Relaxed structures: I4/mmm MoSi2(001) on P21/c HfO2(10-1)

10 cells of MoSi2(001) on 3 of HfO2(10-1), with [100] along [101]; the film is strained by +4.8% and −3.0% in the plane and +0.3% along its normal. The learned potential PET-MAD placed the film on the substrate, for up to three pairs of terminations. DFT then relaxed up to 6 Å on each side of the interface, with the rest of the substrate held and the rest of the film rigid, and the same atoms of each slab alone.

The strained slab of I4/mmm MoSi2(001) alone (30 Mo and 60 Si atoms), relaxed in r2SCAN+rVV10:
90
Lattice="0 6.7011 0 -15.5113 0 0 0 0 24" pbc="T T F"
Si -14.081 1.782 6.921
Si -10.979 1.782 6.921
Si -7.876 1.782 6.921
Si -4.774 1.782 6.921
Si -1.672 1.782 6.921
Si -14.081 5.133 6.921
Si -10.979 5.133 6.921
Si -7.876 5.133 6.921
Si -4.774 5.133 6.921
Si -1.672 5.133 6.921
Mo -12.53 0.107 8.132
Mo -9.428 0.107 8.132
Mo -6.325 0.107 8.132
Mo -3.223 0.107 8.132
Mo -0.121 0.107 8.132
Mo -12.53 3.457 8.132
Mo -9.428 3.457 8.132
Mo -6.325 3.457 8.132
Mo -3.223 3.457 8.132
Mo -0.121 3.457 8.132
Si -14.081 1.782 9.404
Si -10.979 1.782 9.404
Si -7.877 1.782 9.404
Si -4.774 1.782 9.404
Si -1.672 1.782 9.404
Si -14.081 5.133 9.404
Si -10.979 5.133 9.404
Si -7.877 5.133 9.404
Si -4.774 5.133 9.404
Si -1.672 5.133 9.404
Si -12.531 0.107 10.701
Si -9.429 0.107 10.701
Si -6.327 0.107 10.701
Si -3.224 0.107 10.701
Si -0.122 0.107 10.701
Si -12.531 3.457 10.701
Si -9.429 3.457 10.701
Si -6.327 3.457 10.701
Si -3.224 3.457 10.701
Si -0.122 3.457 10.701
Mo -14.083 1.782 12.003
Mo -10.98 1.782 12.003
Mo -7.878 1.782 12.003
Mo -4.776 1.782 12.003
Mo -1.674 1.782 12.003
Mo -14.083 5.133 12.003
Mo -10.98 5.133 12.003
Mo -7.878 5.133 12.003
Mo -4.776 5.133 12.003
Mo -1.674 5.133 12.003
Si -12.532 0.108 13.273
Si -9.429 0.108 13.273
Si -6.327 0.108 13.273
Si -3.225 0.108 13.273
Si -0.123 0.108 13.273
Si -12.532 3.458 13.273
Si -9.429 3.458 13.273
Si -6.327 3.458 13.273
Si -3.225 3.458 13.273
Si -0.123 3.458 13.273
Si -14.082 1.781 14.574
Si -10.98 1.781 14.574
Si -7.878 1.781 14.574
Si -4.775 1.781 14.574
Si -1.673 1.781 14.574
Si -14.082 5.131 14.574
Si -10.98 5.131 14.574
Si -7.878 5.131 14.574
Si -4.775 5.131 14.574
Si -1.673 5.131 14.574
Mo -12.532 0.103 15.824
Mo -9.43 0.103 15.824
Mo -6.327 0.103 15.824
Mo -3.225 0.103 15.824
Mo -0.123 0.103 15.824
Mo -12.532 3.454 15.824
Mo -9.43 3.454 15.824
Mo -6.327 3.454 15.824
Mo -3.225 3.454 15.824
Mo -0.123 3.454 15.824
Si -14.079 1.777 17.063
Si -10.977 1.777 17.063
Si -7.875 1.777 17.063
Si -4.773 1.777 17.063
Si -1.67 1.777 17.063
Si -14.079 5.128 17.063
Si -10.977 5.128 17.063
Si -7.875 5.128 17.063
Si -4.773 5.128 17.063
Si -1.67 5.128 17.063
